Relaxed structures from a DFT study of a Si dangling bond (backed by three Si) near the interface of Al2O3 on Si(001)

They can include metastable forms and reference structures, such as a clean host or a free molecule. Learned potentials proposed many of the starting structures, and made any amorphous part.

A reaction's end (Al54FH4O93Si104, net moment 1 μB), relaxed in r2SCAN:
256
Lattice="10.8885 0 0 0 10.8885 0 0.0498 0.3116 31.9149" pbc="T T T"
O 9.715 1.608 0.003
O 1.488 4.193 0.102
O 4.04 7.076 0.129
Si 8.382 2.56 0.531
Si 5.013 5.808 0.521
Si 6.005 10.39 0.473
Si 0.281 5.245 0.572
Si 7.732 8.711 0.623
Si 10.692 0.398 0.675
Si 2.588 3.124 0.739
Si 3.056 8.241 0.727
Si 6.86 1.319 1.814
Si 1.399 6.938 1.827
Si 6.779 6.895 1.778
Si 9.575 4.124 1.887
Si 9.487 9.65 1.872
Si 1.419 1.502 1.976
Si 4.329 9.655 2.012
Si 4.075 4.296 2.061
Si 8.198 5.558 3.143
Si 2.844 0.12 3.241
Si 5.52 2.799 3.167
Si 0.03 8.284 3.176
Si 8.202 0.11 3.323
Si 0.007 2.818 3.336
Si 5.557 8.21 3.348
Si 2.692 5.639 3.355
Si 6.86 4.19 4.541
Si 4.152 1.507 4.605
Si 9.547 6.926 4.551
Si 1.415 9.644 4.552
Si 9.553 1.467 4.679
Si 1.364 4.22 4.661
Si 4.112 6.94 4.679
Si 6.879 9.608 4.681
Si 0.068 0.1 5.963
Si 5.489 0.122 5.983
Si 2.769 2.853 5.972
Si 8.192 2.865 5.982
Si 5.496 5.535 5.951
Si 10.892 5.59 5.981
Si 2.749 8.316 5.987
Si 8.245 8.261 6.006
Si 1.405 1.481 7.327
Si 6.842 1.495 7.343
Si 4.129 4.21 7.322
Si 9.548 4.225 7.344
Si 1.39 6.946 7.334
Si 6.844 6.906 7.329
Si 9.602 9.647 7.335
Si 4.108 9.666 7.345
Si 2.75 0.128 8.712
Si 8.232 0.129 8.688
Si 0.031 2.846 8.69
Si 5.475 2.863 8.697
Si 2.774 5.577 8.681
Si 8.201 5.575 8.719
Si 0.053 8.307 8.713
Si 5.482 8.288 8.688
Si 4.114 1.501 10.033
Si 1.398 4.22 10.025
Si 9.56 6.97 10.047
Si 6.861 9.657 10.034
Si 9.562 1.494 10.08
Si 6.839 4.215 10.063
Si 4.128 6.929 10.062
Si 1.388 9.665 10.088
Si 5.516 0.168 11.369
Si 2.742 2.842 11.391
Si 8.17 2.847 11.444
Si 0.04 5.603 11.372
Si 5.527 5.599 11.446
Si 2.76 8.288 11.425
Si 8.208 8.313 11.442
Si 0.022 0.131 11.475
Si 4.158 4.167 12.697
Si 9.53 4.286 12.702
Si 4.173 9.686 12.676
Si 1.394 1.514 12.801
Si 6.817 1.48 12.836
Si 1.374 6.931 12.775
Si 6.893 6.96 12.847
Si 9.51 9.684 12.849
Si 2.815 5.517 14.014
Si 10.83 2.934 14.059
Si 5.524 8.426 14.113
Si 2.847 10.997 14.071
Si 5.441 2.859 14.19
Si 8.263 5.566 14.23
Si 10.875 8.279 14.167
Si 8.135 0.145 14.285
Si 4.15 6.966 15.253
Si 1.434 4.183 15.351
Si 1.424 9.685 15.368
Si 9.482 1.655 15.517
Si 6.827 4.194 15.546
Si 4.08 1.479 15.575
Si 9.585 6.949 15.663
Si 6.746 9.698 15.728
Si 0.432 0.599 16.435
Si 2.132 2.288 16.599
Si 2.676 8.15 16.617
Si 0.512 5.816 16.733
Si 5.678 5.903 16.659
Si 7.967 8.106 17.028
Si 5.57 0.456 17.137
Si 7.957 2.729 17.071
O 1.565 7.03 17.117
O 6.847 6.911 17.267
O 6.949 1.401 17.521
H 0.079 0.302 17.846
H 4.887 5.355 17.774
O 3.613 8.719 17.784
O 2.179 2.381 18.249
O 0.423 5.046 18.154
O 8.536 8.769 18.368
O 8.334 3.365 18.475
O 5.154 0.415 18.756
O 1.507 10.07 19.235
Al 1.607 0.892 19.311
Al 0.981 3.675 19.287
Al 7.011 0.895 19.453
Al 3.755 8.269 19.454
O 8.769 0.626 19.606
O 2.425 4.705 19.637
O 5.454 7.622 19.59
O 0.315 2.068 19.685
Al 1.133 6.101 19.748
O 5.355 4.754 19.8
O 7.928 5.613 19.877
Al 8.646 9.624 19.931
O 2.246 7.511 19.966
Al 6.263 6.156 20.075
O 10.687 7.279 20.063
Al 7.704 3.786 20.18
O 6.601 2.347 20.302
Al 0.862 8.836 20.336
O 6.909 10.142 20.263
Al 4.397 0.23 20.463
O 0.101 4.786 20.484
O 2.858 1.078 20.551
Al 3.87 4.465 20.583
Al 9.825 1.579 20.66
Al 9.17 6.595 20.734
O 4.284 9.411 20.695
O 10.179 9.686 20.776
Al 6.036 8.716 20.967
O 8.107 8.105 21.082
O 9.108 3.127 21.192
O 4.131 3.058 21.621
O 6.13 6.657 21.801
O 5.295 0.744 21.891
Al 2.702 2.052 22.035
O 3.445 5.567 21.984
O 10.601 0.94 22.08
Al 5.863 2.527 22.068
O 1.488 3.347 22.129
O 6.956 4.083 22.055
Al 10.539 4.39 22.145
O 1.375 9.266 22.083
O 9.117 5.673 22.276
Al 10.611 10.036 22.514
O 6.231 9.162 22.719
Al 4.685 6.503 22.776
O 7.415 1.69 22.886
Al 2.198 4.741 22.942
Al 8.178 8.435 22.905
Al 6.708 10.96 22.912
Al 8.362 3.146 22.997
O 0.749 5.688 22.987
Al 7.252 5.58 23.143
O 9.978 8.316 23.142
O 8.368 10.214 23.247
O 2.087 1.092 23.345
O 3.975 7.984 23.26
Al 2.428 8.813 23.382
O 10.116 3.162 23.488
Al 0.324 1.71 23.67
O 5.335 2.732 23.937
Al 10.874 7.003 23.917
O 5.495 5.565 23.99
O 7.649 7.154 24.008
Al 4.979 9.241 24.229
O 2.979 4.081 24.336
O 7.968 4.347 24.34
O 10.719 10.833 24.263
O 1.4 7.935 24.528
O 3.244 9.924 24.527
O 5.804 10.858 24.496
Al 4.732 4.187 24.663
Al 9.113 10.462 24.858
Al 2.234 0.51 25.086
Al 5.158 1.452 25.104
O 10.292 6.103 25.312
O 1.081 2.057 25.396
Al 8.893 5.051 25.637
O 5.682 8.335 25.592
O 3.526 1.599 25.7
Al 7.37 7.668 25.738
O 8.572 9.025 25.716
Al 2.394 3.217 25.888
O 8.594 0.608 26.183
Al 1.82 8.431 26.194
O 4.426 4.237 26.41
O 1.461 10.233 26.399
O 1.954 4.976 26.522
O 7.8 6.1 26.538
O 5.963 2.033 26.574
O 3.291 7.56 26.637
O 9.938 4.185 26.798
Al 0.356 5.691 26.859
Al 3.542 5.803 27.129
Al 7.414 1.341 27.204
O 0.654 7.507 27.159
Al 4.974 8.152 27.265
Al 8.247 9.698 27.391
O 7.242 8.236 27.635
O 2.742 2.895 27.745
Al 4.795 2.916 27.665
Al 0.45 10.897 27.716
O 5.144 6.449 27.776
O 9.974 9.751 27.988
Al 9.723 3.02 28.068
O 7.077 10.841 28.215
O 10.69 1.543 28.343
O 8.049 2.537 28.266
Al 7.756 6.628 28.311
O 4.655 9.45 28.33
Al 10.666 8.164 28.546
O 0.548 5.22 28.647
O 4.514 1.397 28.776
O 9.435 7.013 28.821
Al 2.778 1.562 28.937
O 5.702 3.902 28.86
Al 1.964 4.198 28.896
O 3.333 5.265 28.905
O 1.857 10.964 28.917
O 8.223 5.033 29.083
Al 5.474 10.738 29.088
Al 5.091 5.566 29.366
Al 7.323 3.621 29.497
Al 9.915 5.394 29.652
F 6.565 6.75 29.671
O 10.058 3.486 29.769
O 1.756 2.679 29.946
O 0.721 8.572 29.873
Al 0.082 2.038 30.16
Al 1.498 9.961 30.358
O 5.697 10.866 30.826
O 0.442 0.411 31.042
O 5.19 5.274 31.095
O 7.563 3.217 31.152
O 10.362 5.986 31.219
H 8.233 8.677 31.16
O 2.666 9.643 31.545
H 3.488 2.785 31.629

A reaction's end (Al54FH4O93Si104, net moment 1 μB), relaxed in r2SCAN:
256
Lattice="10.8885 0 0 0 10.8885 0 0.0498 0.3116 31.9149" pbc="T T T"
O 1.468 4.251 0.027
O 4.047 7.075 0.119
Si 7.459 8.549 0.173
Si 6.002 10.453 0.437
Si 8.38 2.576 0.542
Si 0.25 5.295 0.52
Si 5.111 5.893 0.538
Si 10.717 0.443 0.685
Si 2.577 3.191 0.684
Si 3.058 8.248 0.706
Si 6.881 1.323 1.824
Si 1.398 6.958 1.802
Si 6.845 6.968 1.803
Si 9.585 4.157 1.867
Si 1.452 1.556 1.951
Si 4.109 4.329 1.987
Si 4.333 9.685 1.974
Si 9.572 9.751 1.992
Si 5.528 2.828 3.142
Si 8.236 5.593 3.144
Si 2.863 0.154 3.22
Si 0.071 8.3 3.199
Si 0.023 2.851 3.317
Si 2.72 5.655 3.31
Si 5.576 8.272 3.333
Si 8.188 0.134 3.361
Si 6.874 4.219 4.524
Si 4.171 1.534 4.596
Si 1.394 4.246 4.643
Si 4.136 6.962 4.648
Si 9.574 6.952 4.567
Si 1.453 9.679 4.559
Si 9.581 1.501 4.68
Si 6.883 9.63 4.713
Si 5.509 5.561 5.934
Si 0.086 0.122 5.96
Si 5.499 0.156 5.992
Si 2.784 2.873 5.962
Si 8.207 2.896 5.972
Si 0.036 5.609 5.977
Si 2.783 8.333 5.977
Si 8.26 8.28 6.015
Si 1.425 1.5 7.33
Si 6.865 1.522 7.347
Si 4.148 4.229 7.316
Si 9.572 4.244 7.342
Si 6.859 6.918 7.333
Si 1.419 6.967 7.334
Si 9.623 9.667 7.34
Si 4.128 9.684 7.35
Si 2.765 0.141 8.71
Si 8.25 0.147 8.685
Si 0.046 2.86 8.686
Si 5.491 2.885 8.693
Si 2.794 5.591 8.676
Si 8.22 5.587 8.715
Si 0.074 8.324 8.708
Si 5.499 8.303 8.687
Si 4.133 1.513 10.034
Si 1.416 4.232 10.027
Si 9.581 6.982 10.049
Si 6.881 9.668 10.036
Si 9.583 1.505 10.087
Si 6.859 4.226 10.069
Si 4.148 6.939 10.067
Si 1.407 9.675 10.095
Si 5.533 0.177 11.363
Si 2.756 2.85 11.385
Si 8.188 2.854 11.442
Si 0.056 5.612 11.369
Si 5.546 5.61 11.442
Si 2.773 8.292 11.423
Si 8.224 8.321 11.437
Si 0.039 0.138 11.476
Si 4.17 4.177 12.696
Si 9.549 4.291 12.71
Si 4.193 9.688 12.674
Si 1.413 1.521 12.809
Si 6.839 1.481 12.84
Si 1.39 6.932 12.785
Si 6.913 6.966 12.854
Si 9.529 9.681 12.855
Si 2.829 5.518 14.012
Si 10.85 2.94 14.061
Si 5.537 8.422 14.105
Si 2.862 10.992 14.062
Si 5.455 2.86 14.17
Si 8.28 5.571 14.231
Si 10.884 8.275 14.171
Si 8.156 0.145 14.283
Si 4.155 6.974 15.263
Si 1.447 4.192 15.369
Si 1.441 9.677 15.37
Si 9.501 1.66 15.528
Si 6.832 4.195 15.54
Si 4.102 1.474 15.564
Si 9.6 6.944 15.69
Si 6.768 9.683 15.726
Si 0.463 0.606 16.419
Si 2.161 2.286 16.578
Si 5.688 5.902 16.649
Si 2.676 8.141 16.619
Si 0.521 5.808 16.76
Si 7.972 8.099 17.037
Si 5.589 0.433 17.103
Si 7.955 2.73 17.052
O 1.576 7.02 17.162
O 6.852 6.901 17.297
O 6.962 1.386 17.517
H 0.148 0.314 17.847
H 4.891 5.356 17.764
O 3.6 8.725 17.796
O 2.197 2.36 18.241
O 0.429 5.042 18.205
O 8.517 8.753 18.404
O 8.289 3.355 18.479
O 5.184 0.382 18.74
Al 1.61 0.858 19.289
Al 1.058 3.634 19.252
O 1.504 10.033 19.277
Al 7.018 0.892 19.419
Al 3.739 8.272 19.456
O 8.779 0.617 19.605
O 2.5 4.677 19.594
O 5.442 7.626 19.594
O 0.338 2.058 19.679
O 5.421 4.708 19.825
Al 1.164 6.056 19.754
O 7.927 5.623 19.865
Al 8.646 9.64 19.939
Al 6.264 6.166 20.034
O 2.254 7.48 20.001
O 10.695 7.216 20.095
Al 7.635 3.786 20.153
O 6.582 2.305 20.32
O 6.906 10.168 20.319
Al 4.431 0.209 20.428
Al 0.862 8.789 20.357
O 2.886 1.053 20.517
Al 9.829 1.608 20.631
Al 3.907 4.435 20.574
O 0.273 4.689 20.574
Al 9.128 6.638 20.712
O 4.285 9.401 20.709
O 10.175 9.638 20.803
Al 6.03 8.712 20.98
O 8.085 8.115 21.095
O 9.072 3.14 21.168
O 4.134 3.041 21.626
O 6.109 6.633 21.785
O 5.233 0.736 21.927
O 10.618 0.938 22.043
O 3.411 5.507 22
Al 2.804 1.924 22.06
Al 5.851 2.508 22.07
O 6.931 4.067 22.058
O 1.382 9.221 22.113
Al 10.445 4.437 22.15
O 9.089 5.695 22.241
O 1.517 3.135 22.365
Al 10.642 10.041 22.517
O 6.223 9.144 22.746
Al 4.655 6.477 22.753
O 7.369 1.678 22.913
Al 8.207 8.451 22.901
Al 6.673 10.938 22.915
Al 8.327 3.128 22.98
Al 2.177 4.658 22.972
O 0.723 5.616 23.057
Al 7.225 5.584 23.107
O 9.998 8.311 23.18
O 8.359 10.227 23.249
O 2.177 0.914 23.34
O 3.981 7.972 23.263
Al 2.428 8.778 23.414
Al 0.422 1.808 23.52
O 10.071 3.174 23.453
O 5.291 2.737 23.963
O 5.487 5.576 23.985
Al 10.902 6.997 23.952
O 7.657 7.153 23.972
O 10.753 10.832 24.244
O 7.949 4.355 24.319
Al 4.982 9.187 24.279
O 2.993 4.129 24.419
O 5.742 10.836 24.507
O 1.463 7.851 24.579
Al 4.752 4.211 24.705
O 3.207 9.777 24.715
Al 9.138 10.497 24.839
Al 2.157 0.457 25.094
Al 5.082 1.432 25.091
O 1.041 2.065 25.303
O 10.244 6.165 25.359
Al 8.86 5.073 25.608
O 5.7 8.289 25.641
O 3.455 1.591 25.711
Al 7.396 7.688 25.666
O 8.556 9.059 25.696
Al 2.309 3.179 25.853
O 8.565 0.625 26.188
Al 1.993 8.445 26.206
O 1.436 10.23 26.436
O 4.485 4.355 26.483
O 1.845 4.937 26.527
O 7.716 6.104 26.469
O 5.89 2.041 26.554
O 9.87 4.231 26.818
O 3.462 7.447 26.763
Al 0.281 5.751 26.908
Al 3.382 5.714 27.062
Al 7.362 1.387 27.178
O 0.786 7.53 27.185
Al 5.181 8.122 27.417
Al 8.223 9.764 27.359
O 7.237 8.3 27.649
O 2.706 2.917 27.731
Al 4.724 2.878 27.662
Al 0.405 10.869 27.74
Al 9.675 2.99 28.006
O 9.931 9.734 27.964
O 7.966 2.655 28.19
Al 7.599 6.614 28.203
O 7.047 10.899 28.209
O 10.616 1.526 28.343
O 5.646 6.558 28.277
O 4.663 9.45 28.356
Al 10.634 8.142 28.49
O 9.419 6.909 28.559
O 4.417 1.369 28.731
O 0.512 5.239 28.679
O 3.308 5.289 28.846
Al 2.693 1.554 28.93
O 5.596 3.784 28.946
Al 1.899 4.204 28.892
O 1.796 10.948 28.929
Al 5.439 10.773 29.095
O 7.957 5.227 29.305
Al 4.994 5.406 29.42
Al 7.271 3.643 29.535
Al 9.806 5.42 29.623
O 9.918 3.522 29.695
O 1.65 2.694 29.905
O 0.57 8.585 29.888
Al 10.856 2.074 30.182
Al 1.419 9.941 30.369
F 6.909 8.249 30.681
O 5.646 11.032 30.811
O 0.409 0.421 31.04
O 5.497 5.495 31.05
O 7.544 3.155 31.154
O 10.299 6.021 31.173
H 3.446 2.879 31.524
O 2.644 9.603 31.486
H 8.932 9.049 31.671
O 9.797 1.977 31.885

A reaction's end (Al54FH4O93Si104, net moment 1 μB), relaxed in r2SCAN:
256
Lattice="10.8885 0 0 0 10.8885 0 0.0498 0.3116 31.9149" pbc="T T T"
O 1.437 4.254 0.046
O 4.04 7.106 0.108
Si 8.37 2.591 0.538
Si 0.223 5.308 0.521
Si 5.097 5.919 0.521
Si 5.991 10.455 0.497
Si 10.711 0.467 0.676
Si 2.558 3.207 0.694
Si 3.041 8.264 0.707
Si 7.722 8.824 0.817
Si 6.866 1.359 1.837
Si 1.381 6.972 1.802
Si 9.559 4.176 1.874
Si 6.797 6.957 1.86
Si 9.541 9.731 1.922
Si 1.435 1.569 1.964
Si 4.101 4.355 1.987
Si 4.302 9.692 1.997
Si 2.84 0.169 3.238
Si 5.514 2.855 3.153
Si 8.21 5.593 3.178
Si 0.053 8.319 3.193
Si 0.005 2.873 3.323
Si 2.703 5.674 3.312
Si 8.203 0.164 3.355
Si 5.533 8.286 3.376
Si 4.158 1.551 4.601
Si 6.853 4.226 4.554
Si 1.382 4.262 4.646
Si 9.56 6.969 4.571
Si 1.425 9.689 4.564
Si 9.568 1.524 4.693
Si 4.099 6.97 4.68
Si 6.884 9.654 4.705
Si 0.071 0.14 5.969
Si 5.492 0.17 5.991
Si 2.771 2.889 5.968
Si 8.193 2.906 5.991
Si 0.023 5.625 5.98
Si 5.491 5.575 5.953
Si 8.247 8.297 6.017
Si 2.751 8.352 5.993
Si 1.415 1.514 7.335
Si 4.133 4.239 7.328
Si 9.561 4.26 7.349
Si 6.848 6.935 7.34
Si 1.399 6.979 7.348
Si 9.609 9.681 7.346
Si 6.851 1.53 7.359
Si 4.118 9.698 7.351
Si 2.757 0.155 8.713
Si 8.238 0.157 8.695
Si 0.036 2.874 8.691
Si 5.479 2.896 8.701
Si 2.779 5.604 8.685
Si 8.209 5.604 8.72
Si 0.057 8.338 8.717
Si 5.487 8.318 8.691
Si 4.123 1.523 10.041
Si 1.405 4.243 10.034
Si 6.87 9.678 10.044
Si 9.575 1.517 10.091
Si 6.851 4.238 10.072
Si 4.138 6.951 10.07
Si 9.568 6.994 10.057
Si 1.399 9.687 10.098
Si 5.524 0.188 11.368
Si 2.747 2.86 11.389
Si 8.18 2.866 11.444
Si 0.046 5.624 11.374
Si 5.537 5.621 11.445
Si 2.764 8.303 11.425
Si 8.213 8.332 11.444
Si 0.032 0.149 11.479
Si 4.164 4.186 12.697
Si 9.542 4.3 12.713
Si 4.185 9.696 12.677
Si 1.406 1.529 12.812
Si 6.833 1.491 12.842
Si 1.383 6.942 12.787
Si 6.905 6.975 12.859
Si 9.523 9.691 12.858
Si 2.823 5.527 14.012
Si 10.844 2.95 14.062
Si 5.529 8.431 14.107
Si 2.855 10.999 14.064
Si 5.449 2.869 14.17
Si 8.273 5.579 14.234
Si 10.878 8.284 14.173
Si 8.151 0.155 14.284
Si 4.148 6.982 15.263
Si 1.444 4.199 15.369
Si 1.435 9.685 15.374
Si 9.498 1.668 15.526
Si 6.825 4.203 15.541
Si 4.1 1.479 15.562
Si 9.597 6.949 15.691
Si 6.765 9.69 15.725
Si 0.457 0.614 16.421
Si 2.16 2.291 16.576
Si 5.682 5.911 16.65
Si 2.673 8.148 16.62
Si 0.519 5.814 16.762
Si 7.954 2.738 17.048
Si 7.971 8.104 17.033
Si 5.59 0.44 17.1
O 1.573 7.027 17.165
O 6.85 6.907 17.293
O 6.964 1.393 17.512
H 0.14 0.323 17.847
H 4.883 5.369 17.765
O 3.605 8.729 17.791
O 2.208 2.363 18.237
O 0.434 5.043 18.205
O 8.519 8.759 18.398
O 8.29 3.362 18.475
O 5.189 0.387 18.735
Al 1.073 3.637 19.248
Al 1.62 0.861 19.285
O 1.515 10.036 19.265
Al 7.026 0.898 19.412
Al 3.749 8.276 19.451
O 8.787 0.623 19.599
O 2.517 4.682 19.581
O 5.451 7.63 19.586
O 0.348 2.062 19.672
O 5.438 4.709 19.821
Al 1.177 6.058 19.75
O 7.938 5.629 19.858
Al 8.653 9.647 19.933
Al 6.275 6.17 20.027
O 2.265 7.483 19.995
Al 7.64 3.793 20.149
O 10.706 7.216 20.087
O 6.592 2.308 20.318
Al 0.872 8.792 20.344
O 6.913 10.174 20.312
Al 4.442 0.212 20.423
O 2.897 1.056 20.51
Al 9.837 1.616 20.623
Al 3.921 4.437 20.566
O 0.298 4.689 20.576
Al 9.137 6.646 20.706
O 4.296 9.404 20.703
O 10.186 9.641 20.788
Al 6.041 8.713 20.973
O 8.094 8.122 21.088
O 9.082 3.148 21.16
O 4.148 3.044 21.62
O 6.12 6.638 21.776
O 5.242 0.74 21.922
O 10.629 0.942 22.031
O 3.421 5.505 21.993
Al 2.823 1.922 22.055
Al 5.863 2.512 22.066
O 6.943 4.071 22.056
Al 10.452 4.444 22.144
O 1.391 9.225 22.098
O 9.101 5.701 22.233
O 1.537 3.131 22.369
Al 10.653 10.044 22.502
Al 4.666 6.477 22.743
O 6.237 9.147 22.736
O 7.381 1.682 22.909
Al 8.218 8.452 22.898
Al 6.687 10.941 22.904
Al 8.339 3.133 22.979
Al 2.188 4.659 22.97
O 0.733 5.616 23.054
Al 7.238 5.588 23.107
O 3.99 7.975 23.238
O 10.012 8.312 23.164
O 8.376 10.233 23.229
O 2.189 0.907 23.326
O 10.084 3.175 23.442
Al 2.436 8.777 23.397
Al 0.44 1.813 23.506
Al 10.909 6.999 23.945
O 5.304 2.74 23.961
O 5.498 5.579 23.976
O 7.672 7.153 23.968
O 10.771 10.834 24.232
O 7.967 4.361 24.318
Al 4.993 9.187 24.256
O 3.004 4.144 24.424
O 5.754 10.836 24.495
O 1.473 7.852 24.565
Al 4.767 4.215 24.702
O 3.216 9.77 24.703
Al 9.156 10.497 24.818
Al 2.167 0.451 25.077
Al 5.095 1.43 25.083
O 1.056 2.064 25.292
O 10.263 6.167 25.359
Al 8.868 5.085 25.616
O 5.705 8.282 25.606
O 3.466 1.581 25.688
Al 7.411 7.689 25.669
O 8.593 9.053 25.662
Al 2.335 3.165 25.846
O 8.565 0.608 26.176
Al 2.013 8.448 26.186
O 1.456 10.231 26.426
O 4.51 4.348 26.478
O 7.733 6.111 26.483
O 5.893 2.022 26.559
O 1.866 4.911 26.57
O 3.477 7.447 26.739
O 9.891 4.232 26.811
Al 0.293 5.756 26.911
Al 3.42 5.716 27.058
Al 7.37 1.375 27.176
O 0.818 7.533 27.179
Al 8.248 9.771 27.319
Al 5.193 8.125 27.381
O 7.243 8.312 27.567
O 2.759 2.888 27.721
Al 4.745 2.871 27.672
Al 0.425 10.874 27.726
O 9.952 9.737 27.941
Al 9.687 2.991 27.993
O 7.98 2.646 28.176
O 5.642 6.558 28.242
Al 7.613 6.656 28.237
O 7.076 10.89 28.214
O 10.635 1.532 28.324
O 4.692 9.441 28.348
O 9.453 6.91 28.532
Al 10.658 8.149 28.473
O 0.527 5.243 28.682
O 4.455 1.358 28.779
Al 1.92 4.203 28.829
O 3.329 5.285 28.836
Al 2.725 1.547 28.941
O 5.616 3.787 28.946
O 1.81 10.95 28.926
Al 5.475 10.749 29.11
O 7.989 5.212 29.269
Al 5.013 5.412 29.403
Al 7.297 3.642 29.517
Al 9.822 5.418 29.603
O 9.927 3.518 29.684
O 1.669 2.708 29.878
O 0.556 8.601 29.893
F 7.234 7.737 30.086
Al 10.878 2.087 30.162
Al 1.411 9.955 30.368
H 7.781 7.972 30.842
O 5.724 10.902 30.838
O 0.412 0.45 31.031
O 5.5 5.528 31.038
O 7.54 3.165 31.145
O 10.274 6.029 31.167
H 3.424 2.89 31.534
O 2.631 9.627 31.494
O 9.79 1.997 31.888
